Relaxed structures from a DFT study of the intrinsic stacking fault on (111) in a random fcc Ir0.5Rh0.5 alloy

They can include metastable forms and reference structures, such as a clean host or a free molecule. Learned potentials proposed many of the starting structures, and made any amorphous part.

The alloy (36 Ir and 36 Rh atoms), relaxed in r2SCAN:
72
Lattice="8.1096 -4.6821 0 0 9.3641 0 -1.3516 0.7803 13.2335" pbc="T T T"
Ir 4.049 -0.772 1.146
Ir 6.755 -0.773 1.123
Rh 0.003 1.56 1.129
Rh 5.402 1.557 1.135
Rh 1.361 3.905 1.14
Rh 4.056 3.9 1.118
Rh 6.756 3.894 1.135
Ir 2.696 6.244 1.134
Ir 1.348 8.581 1.117
Ir 2.703 1.566 1.153
Ir 0.002 6.243 1.151
Rh 5.407 6.238 1.151
Ir 4.058 -2.344 3.333
Ir 6.771 -2.346 3.343
Rh 0.004 0.006 3.342
Ir 2.702 0.008 3.322
Ir 5.408 -0.023 3.337
Ir 1.363 2.341 3.328
Rh 4.051 2.338 3.338
Rh 6.749 2.334 3.344
Ir -0.004 4.682 3.333
Rh 2.702 4.696 3.346
Rh 1.347 7.026 3.328
Rh 5.411 4.68 3.353
Ir 5.409 -1.567 5.539
Rh 1.358 0.782 5.537
Rh 4.057 0.786 5.535
Ir 6.753 0.787 5.537
Rh 0.006 3.12 5.527
Rh 2.711 3.127 5.544
Ir 5.411 3.131 5.529
Ir 1.346 5.464 5.544
Ir 4.061 5.465 5.534
Ir 6.755 5.453 5.547
Rh -0.009 7.794 5.544
Rh 2.703 7.796 5.521
Ir 5.395 -3.115 7.742
Ir 6.752 -0.767 7.744
Rh 5.411 1.568 7.74
Ir 1.347 3.889 7.744
Rh 4.054 3.895 7.739
Ir 0.014 6.237 7.746
Rh 2.701 6.229 7.749
Rh 4.056 -0.773 7.753
Ir -0.008 1.562 7.751
Ir 2.691 1.562 7.751
Rh 6.759 3.909 7.752
Rh 1.346 8.586 7.752
Ir 4.053 -2.34 9.949
Rh 6.757 -2.34 9.945
Ir 2.706 0.005 9.939
Ir 1.357 2.336 9.928
Rh 4.051 2.32 9.945
Rh 6.763 2.341 9.938
Rh 0.012 4.691 9.937
Rh 5.402 4.685 9.947
Ir 1.343 7.037 9.948
Ir 0.002 0.004 9.962
Ir 5.402 -0.007 9.954
Rh 2.697 4.684 9.959
Ir 5.416 -1.567 12.144
Rh 1.353 0.786 12.145
Ir 4.057 0.783 12.142
Rh 6.75 0.776 12.145
Rh 0.011 3.126 12.137
Rh 2.708 3.132 12.145
Ir 1.358 5.47 12.148
Ir 4.065 5.456 12.142
Ir 6.751 5.46 12.147
Rh 5.398 3.124 12.158
Ir -0.011 7.794 12.151
Rh 2.705 7.796 12.151

The alloy (36 Ir and 36 Rh atoms), relaxed in r2SCAN:
72
Lattice="8.1096 -4.6821 0 0 9.3641 0 0 -1.5607 13.2347" pbc="T T T"
Rh 6.755 -3.906 1.107
Ir 2.709 -1.563 1.132
Ir 5.414 -1.552 1.108
Rh 1.359 0.782 1.126
Ir 4.058 0.785 1.109
Rh 6.758 0.786 1.111
Ir 0.002 3.135 1.13
Rh 2.694 3.116 1.107
Rh 5.399 3.115 1.121
Ir 1.348 5.459 1.099
Ir 4.05 5.455 1.119
Rh 0.003 7.799 1.106
Ir 4.06 -2.341 3.331
Ir 6.761 -2.345 3.329
Ir 2.702 -0.002 3.321
Rh 5.402 -0.002 3.338
Rh 4.046 2.336 3.342
Rh 0.001 4.684 3.339
Rh 2.706 4.686 3.335
Ir 5.405 4.68 3.339
Rh 1.358 7.03 3.335
Ir 0.004 -0.004 3.353
Ir 1.349 2.337 3.351
Rh 6.753 2.345 3.353
Ir 6.755 -3.906 5.531
Rh 2.71 -1.56 5.54
Rh 5.409 -1.552 5.538
Ir 8.105 -1.548 5.544
Rh 1.355 0.781 5.528
Ir 6.762 0.792 5.532
Ir 2.694 3.125 5.543
Ir 5.407 3.126 5.537
Ir 8.104 3.114 5.547
Rh 4.054 5.458 5.531
Rh 4.06 0.787 5.551
Rh 1.344 5.458 5.553
Rh 5.409 -3.113 7.747
Ir 8.104 -3.111 7.732
Ir 1.348 -0.777 7.739
Ir 4.047 -0.777 7.741
Rh 6.762 -0.77 7.736
Ir 2.698 1.551 7.742
Rh 5.409 1.557 7.73
Ir 1.363 3.895 7.74
Rh 4.049 3.888 7.738
Ir 6.75 3.91 7.737
Rh 2.701 6.247 7.749
Rh 0.004 6.251 7.737
Rh 8.108 -4.687 9.948
Ir 4.061 -2.336 9.947
Ir 2.71 -0.008 9.936
Rh 5.402 -0.018 9.949
Rh 1.362 2.346 9.939
Rh 6.755 2.34 9.946
Rh 0.006 4.68 9.942
Ir 5.406 4.68 9.946
Ir 6.757 -2.349 9.955
Rh 4.049 2.338 9.958
Ir 2.699 4.693 9.957
Ir 1.355 7.025 9.961
Rh 2.706 -1.564 12.147
Rh 8.108 -1.563 12.149
Rh 1.347 0.779 12.14
Rh 6.753 0.788 12.144
Ir 5.41 3.118 12.142
Ir 8.103 3.107 12.139
Ir 6.768 -3.906 12.151
Ir 5.41 -1.56 12.153
Rh 4.054 0.779 12.15
Ir 2.707 3.128 12.155
Ir 1.346 5.462 12.155
Rh 4.064 5.454 12.152

The alloy (36 Ir and 36 Rh atoms), relaxed in r2SCAN:
72
Lattice="8.1096 -4.6821 0 0 9.3641 0 1.3516 0.7803 13.2348" pbc="T T T"
Ir 5.405 -1.551 1.122
Ir 8.102 -1.549 1.127
Rh 1.349 0.783 1.115
Ir 4.046 0.78 1.122
Rh 6.755 0.782 1.119
Rh 2.701 3.122 1.118
Rh 5.408 3.12 1.114
Rh 8.12 3.114 1.096
Ir 1.363 5.457 1.111
Ir 4.064 5.454 1.11
Rh 6.76 5.462 1.111
Ir 2.702 7.795 1.127
Ir 8.112 -3.117 3.321
Ir 4.058 -0.771 3.311
Ir 6.751 -0.78 3.318
Ir 2.708 1.562 3.324
Rh 5.399 1.556 3.313
Rh 8.105 1.564 3.325
Ir 1.349 3.9 3.314
Rh 4.056 3.897 3.305
Rh 6.761 3.896 3.32
Rh 2.704 6.237 3.316
Ir 5.405 6.234 3.329
Rh 1.348 8.591 3.312
Rh 5.405 -1.564 5.53
Ir 8.106 -1.55 5.543
Ir 1.349 0.768 5.541
Rh 4.049 0.781 5.549
Rh 6.761 0.789 5.548
Rh 2.707 3.127 5.531
Ir 8.113 3.119 5.527
Ir 1.348 5.472 5.549
Ir 4.064 5.464 5.548
Ir 6.763 5.457 5.531
Rh 2.695 7.795 5.545
Rh 5.42 3.125 5.556
Ir 8.102 -3.112 7.73
Ir 2.699 1.563 7.748
Ir 5.393 1.559 7.743
Rh 8.117 1.565 7.738
Ir 1.345 3.909 7.735
Ir 4.049 3.889 7.744
Rh 6.762 3.896 7.73
Ir 2.718 6.232 7.735
Rh 5.4 6.23 7.743
Rh 1.356 8.591 7.737
Rh 4.052 -0.776 7.759
Rh 6.757 -0.774 7.759
Ir 6.752 -2.345 9.936
Ir 5.413 0.007 9.94
Rh 1.35 2.338 9.94
Ir 4.064 2.334 9.93
Rh 6.755 2.326 9.942
Rh 2.709 4.685 9.933
Rh 5.399 4.681 9.949
Rh 8.103 4.685 9.936
Rh 1.353 7.025 9.933
Ir 4.045 7.034 9.947
Ir 2.702 0.005 9.952
Ir 8.11 -0.009 9.95
Ir 1.346 0.769 12.144
Ir 6.762 0.786 12.148
Ir 6.764 5.462 12.147
Ir 2.698 7.803 12.148
Rh 5.414 -1.566 12.159
Ir 8.118 -1.561 12.152
Rh 4.058 0.78 12.154
Rh 2.702 3.126 12.153
Rh 5.409 3.123 12.15
Rh 8.105 3.129 12.154
Rh 1.35 5.466 12.153
Ir 4.06 5.474 12.153

The alloy (36 Ir and 36 Rh atoms), relaxed in r2SCAN:
72
Lattice="8.1096 -4.6821 0 0 9.3641 0 -1.3516 0.7803 13.2347" pbc="T T T"
Rh 6.757 -3.901 1.118
Ir 5.401 -1.549 1.118
Rh 1.349 0.783 1.117
Ir 4.047 0.781 1.12
Rh 6.75 0.781 1.122
Ir -0.007 3.132 1.129
Rh 2.701 3.123 1.121
Rh 5.405 3.12 1.121
Ir 1.361 5.457 1.116
Ir 4.059 5.456 1.115
Rh 0.007 7.797 1.109
Ir 2.698 7.797 1.121
Ir 5.406 -3.12 3.323
Rh 1.355 -0.768 3.315
Ir 4.051 -0.771 3.31
Ir 6.757 -0.799 3.321
Ir 0.008 1.562 3.321
Ir 2.71 1.558 3.31
Rh 5.402 1.554 3.317
Ir 1.347 3.903 3.326
Rh 4.046 3.911 3.321
Rh 6.757 3.9 3.337
Rh -0.01 6.238 3.321
Rh 2.695 6.246 3.31
Ir 6.756 -2.347 5.528
Rh 2.703 0.001 5.509
Rh 5.412 0.005 5.509
Rh 1.358 2.336 5.523
Rh 4.065 2.343 5.516
Ir 6.76 2.355 5.531
Ir 0 4.694 5.525
Ir 2.704 4.686 5.515
Ir 5.397 4.673 5.527
Rh 1.34 7.028 5.523
Rh 4.047 7.014 5.512
Ir -0.006 9.353 5.512
Rh 1.35 -0.776 7.743
Ir 6.761 -0.783 7.733
Ir 0 1.563 7.748
Ir 2.714 1.563 7.749
Rh 5.405 1.563 7.75
Ir 1.353 3.9 7.739
Rh 4.05 3.902 7.732
Rh 6.756 3.902 7.738
Ir -0.002 6.24 7.743
Rh 2.701 6.237 7.748
Ir 5.403 6.243 7.746
Rh 4.058 -0.774 7.755
Rh 6.762 -2.347 9.945
Ir 2.714 0.004 9.94
Ir 5.411 -0.011 9.95
Ir 1.365 2.334 9.92
Rh 4.057 2.327 9.947
Rh 6.764 2.341 9.943
Rh 0.009 4.685 9.936
Rh 5.401 4.687 9.948
Ir 1.343 7.034 9.946
Ir 4.054 7.018 9.937
Ir 0.004 0.004 9.957
Rh 2.698 4.685 9.96
Ir 5.412 -1.562 12.141
Rh 1.356 0.779 12.14
Ir 4.062 0.785 12.145
Rh 6.756 0.784 12.149
Rh 0.001 3.121 12.146
Rh 2.705 3.12 12.14
Rh 5.405 3.129 12.141
Ir 1.355 5.469 12.142
Ir 6.752 5.451 12.137
Ir -0.004 7.802 12.142
Rh 2.71 7.795 12.147
Ir 4.06 5.461 12.15

The alloy (36 Ir and 36 Rh atoms), relaxed in r2SCAN:
72
Lattice="8.1096 -4.6821 0 0 9.3641 0 0 -1.5607 13.2343" pbc="T T T"
Rh 6.759 -3.899 1.111
Ir 2.703 -1.563 1.112
Ir 8.105 -1.552 1.119
Ir 5.404 -1.549 1.11
Rh 1.353 0.783 1.111
Ir 4.051 0.78 1.116
Rh 6.752 0.785 1.112
Rh 2.7 3.122 1.116
Rh 5.405 3.119 1.111
Ir 1.363 5.461 1.11
Ir 4.059 5.458 1.104
Rh 0.01 7.798 1.104
Ir 5.409 -3.123 3.324
Rh 1.356 -0.774 3.317
Ir 4.053 -0.772 3.313
Ir 6.757 -0.799 3.321
Ir 0.01 1.558 3.323
Ir 2.711 1.559 3.32
Rh 5.402 1.553 3.323
Rh 8.102 1.553 3.326
Ir 1.35 3.9 3.331
Rh 4.051 3.909 3.32
Rh 6.761 3.898 3.336
Rh 2.699 6.243 3.314
Ir 8.105 -4.693 5.533
Rh 4.052 -2.348 5.499
Ir 6.757 -2.349 5.524
Rh 2.706 -0.002 5.513
Rh 5.404 0.003 5.525
Ir 8.104 0.004 5.525
Rh 1.352 2.338 5.521
Rh 4.062 2.349 5.527
Ir 6.76 2.349 5.513
Ir 2.7 4.687 5.53
Ir 5.409 4.684 5.519
Rh 1.342 7.013 5.526
Ir 6.763 -3.902 7.722
Rh 2.702 -1.553 7.73
Rh 5.404 -1.55 7.721
Ir 8.104 -1.561 7.726
Ir 1.36 0.784 7.716
Ir 4.045 0.787 7.727
Rh 6.748 0.787 7.706
Ir 2.698 3.116 7.721
Rh 5.405 3.114 7.719
Ir 1.35 5.459 7.727
Rh 4.055 5.455 7.727
Rh 0.007 7.797 7.721
Ir 6.754 -2.343 9.944
Rh 0.009 -0.004 9.949
Ir 2.709 -0.009 9.924
Rh 5.397 -0.001 9.944
Rh 8.105 0.001 9.934
Rh 1.352 2.338 9.944
Rh 4.057 2.344 9.947
Ir 2.708 4.689 9.949
Ir 5.41 4.686 9.942
Ir 4.053 -2.337 9.956
Rh 6.761 2.339 9.961
Ir 1.359 7.018 9.952
Ir 6.767 -3.899 12.14
Rh 2.703 -1.558 12.141
Ir 5.412 -1.553 12.141
Rh 4.052 0.784 12.147
Rh 6.754 0.79 12.15
Ir 2.705 3.128 12.147
Ir 8.105 3.112 12.139
Ir 1.347 5.46 12.145
Rh 4.061 5.454 12.145
Rh 8.106 -1.555 12.157
Rh 1.351 0.784 12.153
Ir 5.414 3.121 12.15

The alloy (36 Ir and 36 Rh atoms), relaxed in r2SCAN:
72
Lattice="8.1096 -4.6821 0 0 9.3641 0 1.3516 0.7803 13.2346" pbc="T T T"
Ir 8.104 -1.556 1.118
Ir 5.403 -1.55 1.118
Rh 1.351 0.779 1.124
Ir 4.051 0.774 1.114
Rh 6.753 0.78 1.113
Rh 2.699 3.119 1.12
Rh 5.404 3.119 1.114
Rh 8.12 3.116 1.111
Ir 1.364 5.459 1.108
Ir 4.056 5.458 1.108
Rh 6.755 5.463 1.103
Ir 2.701 7.799 1.116
Ir 8.119 -3.124 3.319
Ir 4.053 -0.772 3.31
Ir 6.758 -0.799 3.311
Ir 2.714 1.559 3.313
Rh 5.4 1.555 3.314
Rh 8.099 1.553 3.319
Ir 1.347 3.903 3.318
Rh 4.049 3.913 3.316
Rh 6.757 3.898 3.321
Rh 2.698 6.245 3.302
Ir 5.406 6.241 3.317
Rh 1.357 8.59 3.312
Ir 6.762 -2.345 5.526
Rh 2.707 0.003 5.525
Rh 5.41 0.007 5.529
Ir 8.108 0.009 5.519
Rh 1.354 2.342 5.523
Rh 4.065 2.348 5.528
Ir 6.762 2.351 5.517
Ir 2.701 4.687 5.53
Ir 5.41 4.684 5.522
Ir 8.105 4.674 5.53
Rh 1.341 7.018 5.535
Rh 4.055 7.018 5.509
Rh 5.415 -1.554 7.736
Ir 8.104 -1.547 7.721
Ir 1.346 0.782 7.728
Ir 4.044 0.783 7.736
Rh 6.766 0.788 7.712
Ir 2.697 3.106 7.725
Rh 5.406 3.113 7.714
Rh 8.115 3.131 7.724
Rh 4.052 5.448 7.721
Ir 1.368 5.456 7.725
Ir 6.748 5.467 7.717
Rh 2.702 7.803 7.727
Rh 8.105 -3.123 9.932
Ir 4.059 -0.786 9.91
Ir 6.756 -0.776 9.937
Ir 2.711 1.558 9.924
Rh 5.409 1.553 9.929
Rh 8.104 1.567 9.92
Rh 1.353 3.907 9.911
Rh 4.05 3.899 9.93
Rh 6.754 3.898 9.911
Ir 5.399 6.24 9.921
Ir 2.708 6.251 9.929
Ir 1.356 8.58 9.933
Rh 5.413 -1.561 12.144
Ir 1.342 0.779 12.135
Ir 6.768 0.792 12.144
Rh 8.108 3.133 12.137
Ir 4.057 5.451 12.134
Ir 2.694 7.807 12.146
Ir 8.111 -1.56 12.154
Rh 4.054 0.783 12.159
Rh 2.701 3.114 12.154
Rh 5.413 3.119 12.156
Rh 1.357 5.469 12.16
Ir 6.757 5.457 12.155

The alloy (36 Ir and 36 Rh atoms), relaxed in r2SCAN:
72
Lattice="8.1096 -4.6821 0 0 9.3642 0 -1.3516 0.7804 13.2334" pbc="T T T"
Rh 5.405 -3.119 1.131
Rh 4.061 -0.775 1.137
Ir 6.761 -0.783 1.135
Rh -0.001 1.561 1.143
Ir 2.705 1.565 1.133
Ir 5.401 1.563 1.133
Ir 1.354 3.897 1.13
Ir 4.06 3.893 1.146
Rh 6.747 3.898 1.135
Ir -0.003 6.242 1.126
Rh 2.705 6.245 1.139
Rh 1.342 -0.774 1.158
Rh 6.747 -2.342 3.333
Ir 0 0.007 3.342
Ir 2.697 -0.006 3.337
Rh 5.407 -0.007 3.335
Rh 1.348 2.338 3.34
Rh 4.059 2.341 3.334
Rh 6.765 2.346 3.337
Ir 0.003 4.684 3.324
Ir 2.702 4.685 3.328
Rh 5.409 4.686 3.345
Ir 1.353 7.022 3.338
Ir 4.048 7.021 3.345
Ir 2.713 -1.554 5.543
Rh 5.407 -1.561 5.541
Ir 1.357 0.788 5.534
Ir 4.052 0.79 5.532
Rh 6.76 0.773 5.536
Rh -0.002 3.122 5.536
Ir 2.709 3.121 5.531
Ir 5.4 3.116 5.548
Rh 6.765 5.449 5.535
Ir 1.355 5.457 5.533
Rh 4.051 5.456 5.533
Rh -0.002 7.807 5.535
Ir 1.339 -0.772 7.749
Ir 4.063 -0.779 7.744
Ir 6.762 -0.778 7.749
Rh -0.009 1.56 7.745
Rh 2.705 1.555 7.741
Rh 5.416 1.555 7.739
Rh 1.352 3.906 7.74
Ir 6.748 3.901 7.747
Ir -0.004 6.235 7.744
Rh 5.407 -3.114 7.754
Rh 4.059 3.905 7.751
Ir 2.696 6.251 7.751
Rh 6.766 -2.339 9.941
Ir 0 0.004 9.937
Rh 5.405 -0.002 9.939
Rh 1.349 2.343 9.948
Rh 6.761 2.349 9.949
Rh -0.002 4.68 9.948
Ir 2.71 4.683 9.937
Ir 1.356 7.028 9.937
Ir 2.703 -0.004 9.955
Rh 4.051 2.343 9.952
Ir 5.409 4.678 9.958
Ir 4.048 7.013 9.954
Rh 6.755 -3.897 12.133
Ir 2.709 -1.555 12.135
Rh 5.409 -1.559 12.147
Rh 1.349 0.787 12.147
Ir 4.061 0.779 12.143
Rh 1.353 5.457 12.142
Ir 4.057 5.464 12.147
Rh -0.002 7.803 12.137
Ir 6.762 0.771 12.156
Ir -0.006 3.116 12.156
Rh 2.704 3.117 12.157
Ir 5.409 3.12 12.155

The alloy (36 Ir and 36 Rh atoms), relaxed in r2SCAN:
72
Lattice="8.1096 -4.6821 0 0 9.3642 0 0 -1.5607 13.2344" pbc="T T T"
Rh 6.759 -3.903 1.12
Rh 2.702 -1.556 1.108
Rh 5.406 -1.553 1.111
Ir 8.107 -1.565 1.122
Rh 1.35 0.788 1.106
Ir 4.056 0.783 1.114
Ir 6.758 0.777 1.099
Ir 2.698 3.114 1.126
Ir 5.407 3.12 1.116
Ir 1.344 5.466 1.131
Rh 4.054 5.462 1.109
Rh 0.006 7.801 1.12
Rh 6.76 -2.354 3.341
Ir 4.061 -2.348 3.349
Rh 0.002 -0.003 3.346
Rh 2.699 -0.001 3.332
Rh 5.4 0.001 3.344
Rh 8.108 0.005 3.338
Ir 1.336 2.336 3.342
Ir 4.05 2.342 3.328
Rh 6.766 2.345 3.344
Ir 2.701 4.681 3.339
Ir 5.417 4.678 3.33
Ir 1.358 7.032 3.333
Rh 6.758 -3.903 5.549
Ir 2.709 -1.554 5.53
Ir 5.405 -1.547 5.534
Rh 1.351 0.785 5.541
Ir 4.061 0.782 5.542
Rh -0.001 3.117 5.546
Ir 2.703 3.117 5.532
Rh 5.4 3.116 5.532
Rh 1.346 5.47 5.544
Ir 4.064 5.468 5.529
Rh 0.009 7.789 5.538
Ir 6.748 0.776 5.554
Ir 5.413 -3.118 7.735
Rh 1.345 -0.778 7.739
Rh 4.059 -0.786 7.733
Rh 6.77 -0.787 7.734
Ir 0.007 1.561 7.746
Rh 2.705 1.564 7.734
Rh 5.413 1.565 7.743
Ir 8.1 1.561 7.738
Ir 1.35 3.894 7.735
Ir 4.045 3.914 7.739
Rh 6.76 3.911 7.742
Ir 2.692 6.251 7.74
Ir 4.055 -2.348 9.95
Rh 6.756 -2.349 9.945
Rh 0.007 -0.002 9.948
Ir 4.062 2.342 9.944
Ir 2.711 4.684 9.938
Ir 5.403 4.669 9.95
Ir 1.353 7.026 9.939
Rh 2.7 -0.001 9.955
Rh 5.403 0.002 9.961
Rh 1.349 2.339 9.955
Ir 6.765 2.337 9.953
Rh 0.004 4.69 9.955
Rh 2.709 -1.56 12.146
Ir 5.397 -1.555 12.149
Rh 2.698 3.122 12.148
Ir 5.414 3.117 12.141
Rh 1.36 5.456 12.137
Ir 4.067 5.461 12.136
Rh 0.008 7.797 12.136
Rh 6.76 -3.905 12.151
Ir 8.099 -1.564 12.167
Ir 1.338 0.787 12.155
Rh 4.044 0.79 12.153
Ir 6.752 0.783 12.16

The alloy (36 Ir and 36 Rh atoms), relaxed in r2SCAN:
72
Lattice="8.1096 -4.6821 0 0 9.3642 0 1.3516 0.7804 13.2336" pbc="T T T"
Ir 8.129 -1.553 1.118
Rh 5.409 -1.548 1.119
Rh 1.349 0.777 1.114
Ir 4.064 0.777 1.122
Ir 6.762 0.788 1.097
Ir 2.705 3.107 1.129
Ir 5.407 3.118 1.111
Rh 8.106 3.12 1.117
Ir 1.348 5.452 1.127
Rh 4.061 5.462 1.113
Rh 6.753 5.472 1.122
Rh 2.699 7.803 1.124
Rh 8.11 -3.123 3.309
Ir 4.041 -0.785 3.313
Rh 6.762 -0.785 3.322
Rh 2.695 1.55 3.32
Rh 5.403 1.559 3.315
Rh 8.119 1.561 3.32
Ir 1.359 3.892 3.3
Ir 4.057 3.911 3.328
Rh 6.758 3.912 3.313
Ir 2.706 6.247 3.309
Ir 5.399 6.25 3.33
Ir 1.343 8.58 3.33
Ir 5.415 -1.553 5.536
Rh 8.12 -1.555 5.545
Rh 1.349 0.77 5.545
Ir 4.062 0.787 5.546
Ir 6.756 0.796 5.547
Rh 2.706 3.114 5.541
Ir 5.406 3.112 5.536
Ir 8.094 3.125 5.541
Rh 1.347 5.458 5.539
Ir 4.064 5.454 5.541
Rh 6.753 5.464 5.54
Rh 2.696 7.806 5.536
Rh 8.11 -3.113 7.748
Ir 4.041 -0.777 7.742
Ir 6.765 -0.779 7.731
Rh 2.694 1.558 7.741
Rh 5.408 1.553 7.734
Rh 8.122 1.555 7.733
Rh 4.057 3.905 7.74
Rh 6.762 3.905 7.743
Ir 2.703 6.231 7.74
Ir 5.394 6.254 7.745
Ir 1.338 8.581 7.745
Ir 1.358 3.901 7.751
Ir 6.752 -2.353 9.939
Ir 2.705 0.002 9.927
Ir 5.404 -0.004 9.944
Rh 8.103 -0.009 9.938
Rh 1.357 2.337 9.939
Rh 6.751 2.343 9.948
Rh 2.698 4.681 9.944
Ir 5.413 4.687 9.936
Ir 8.115 4.678 9.949
Rh 1.353 7.03 9.943
Ir 4.06 7.028 9.936
Rh 4.052 2.341 9.95
Ir 5.422 -1.559 12.14
Rh 1.36 0.778 12.142
Ir 6.752 0.787 12.15
Ir 6.768 5.46 12.15
Rh 2.709 7.799 12.145
Rh 8.116 -1.559 12.155
Rh 4.06 0.783 12.152
Ir 2.692 3.127 12.153
Rh 5.399 3.128 12.158
Ir 8.106 3.126 12.152
Ir 1.341 5.46 12.162
Rh 4.052 5.461 12.152

The alloy (36 Ir and 36 Rh atoms), relaxed in r2SCAN:
72
Lattice="8.1096 -4.6821 0 0 9.3642 0 -1.3516 0.7804 13.2345" pbc="T T T"
Rh 6.752 -3.893 1.121
Rh 5.407 -1.552 1.122
Rh 1.347 0.782 1.12
Ir 4.063 0.777 1.129
Ir 6.761 0.787 1.107
Ir 0.015 3.128 1.117
Ir 2.7 3.109 1.123
Ir 5.404 3.119 1.113
Ir 1.344 5.454 1.126
Rh 4.055 5.459 1.119
Rh -0.007 7.805 1.123
Rh 2.696 7.803 1.119
Ir 1.35 -0.773 3.324
Ir 4.044 -0.793 3.324
Rh 6.757 -0.786 3.314
Rh -0.012 1.565 3.309
Rh 2.7 1.554 3.319
Rh 5.413 1.56 3.325
Ir 1.354 3.905 3.315
Ir 4.052 3.902 3.326
Rh 6.76 3.91 3.309
Ir 2.7 6.244 3.317
Ir 5.397 6.242 3.325
Rh 0.005 6.255 3.313
Rh 6.762 -2.341 5.514
Rh 0.006 0 5.521
Ir 2.707 0.012 5.517
Ir 5.4 0.007 5.534
Rh 1.351 2.344 5.512
Ir 4.053 2.344 5.514
Ir 6.749 2.341 5.528
Rh -0.01 4.683 5.518
Ir 2.703 4.676 5.516
Rh 5.418 4.672 5.513
Rh 1.348 7.022 5.523
Ir 4.058 7.018 5.521
Rh 5.412 -3.118 7.747
Ir 4.061 -0.782 7.739
Ir 6.766 -0.777 7.742
Rh -0.007 1.571 7.747
Rh 2.703 1.559 7.738
Rh 5.414 1.56 7.733
Rh 1.343 3.902 7.745
Rh 4.055 3.898 7.748
Ir 6.763 3.905 7.745
Ir -0.008 6.242 7.739
Ir 2.697 6.237 7.743
Ir 1.347 -0.773 7.751
Rh 6.767 -2.343 9.947
Ir 0.007 0.004 9.924
Ir 2.707 -0.004 9.948
Rh 5.401 -0.009 9.939
Rh -0.006 4.682 9.944
Ir 2.712 4.684 9.938
Ir 5.415 4.674 9.945
Ir 1.362 7.025 9.934
Ir 4.05 7.006 9.944
Rh 1.352 2.345 9.957
Rh 4.048 2.341 9.961
Rh 6.763 2.349 9.953
Ir 2.718 -1.559 12.132
Rh 5.412 -1.565 12.141
Rh 1.355 0.783 12.143
Ir 4.048 0.784 12.148
Ir 5.403 3.12 12.139
Rh 1.349 5.462 12.141
Ir 4.067 5.458 12.145
Rh 6.769 5.453 12.134
Rh 0.005 7.798 12.142
Ir 6.747 0.775 12.154
Ir -0.009 3.125 12.151
Rh 2.695 3.131 12.153

The alloy (36 Ir and 36 Rh atoms), relaxed in r2SCAN:
72
Lattice="8.1096 -4.6821 0 0 9.3642 0 0 -1.5607 13.2342" pbc="T T T"
Rh 6.754 -3.895 1.115
Rh 2.699 -1.561 1.116
Rh 5.406 -1.552 1.116
Rh 1.35 0.784 1.11
Ir 4.062 0.779 1.112
Ir 6.761 0.788 1.102
Ir 0.012 3.127 1.107
Ir 2.701 3.112 1.122
Ir 5.409 3.123 1.104
Rh 8.106 3.123 1.112
Ir 1.344 5.454 1.12
Rh 4.056 5.46 1.109
Ir 5.397 -3.125 3.322
Rh 8.1 -3.121 3.316
Ir 1.351 -0.772 3.33
Ir 4.047 -0.79 3.322
Rh 6.76 -0.788 3.324
Rh 2.7 1.553 3.32
Rh 5.412 1.557 3.321
Ir 1.356 3.898 3.315
Ir 4.054 3.899 3.323
Rh 6.758 3.906 3.319
Rh 0.006 6.249 3.322
Ir 2.702 6.243 3.325
Ir 4.064 -2.335 5.532
Rh 6.754 -2.343 5.522
Rh 0.002 -0.019 5.518
Ir 2.708 0.008 5.517
Ir 5.399 0.009 5.523
Rh 1.348 2.342 5.529
Ir 4.059 2.339 5.512
Ir 6.751 2.338 5.528
Rh 0.005 4.676 5.523
Ir 2.708 4.68 5.517
Rh 5.403 4.672 5.511
Rh 1.349 7.027 5.526
Rh 6.765 -3.895 7.722
Ir 2.696 -1.554 7.727
Ir 5.419 -1.558 7.719
Ir 8.106 -1.566 7.725
Rh 1.333 0.78 7.714
Rh 4.05 0.781 7.721
Rh 6.769 0.775 7.718
Rh 2.696 3.12 7.722
Rh 5.412 3.123 7.725
Ir 1.35 5.45 7.723
Ir 4.065 5.471 7.72
Ir 0.002 7.801 7.721
Rh 8.105 -4.697 9.949
Ir 4.055 -2.335 9.943
Rh 6.762 -2.344 9.938
Ir 4.055 2.34 9.943
Ir 2.711 4.683 9.943
Ir 5.405 4.676 9.946
Ir 1.347 7.026 9.918
Rh 2.699 0.004 9.956
Rh 5.403 0.005 9.955
Rh 1.355 2.341 9.955
Ir 6.758 2.346 9.956
Rh 0.014 4.682 9.952
Rh 6.76 -3.899 12.148
Rh 2.705 -1.557 12.142
Ir 6.755 0.781 12.139
Rh 2.699 3.124 12.142
Ir 5.415 3.121 12.138
Ir 4.067 5.471 12.131
Rh 0.009 7.797 12.142
Ir 5.401 -1.554 12.152
Ir 8.098 -1.564 12.163
Ir 1.34 0.785 12.151
Rh 4.047 0.792 12.157
Rh 1.357 5.455 12.15
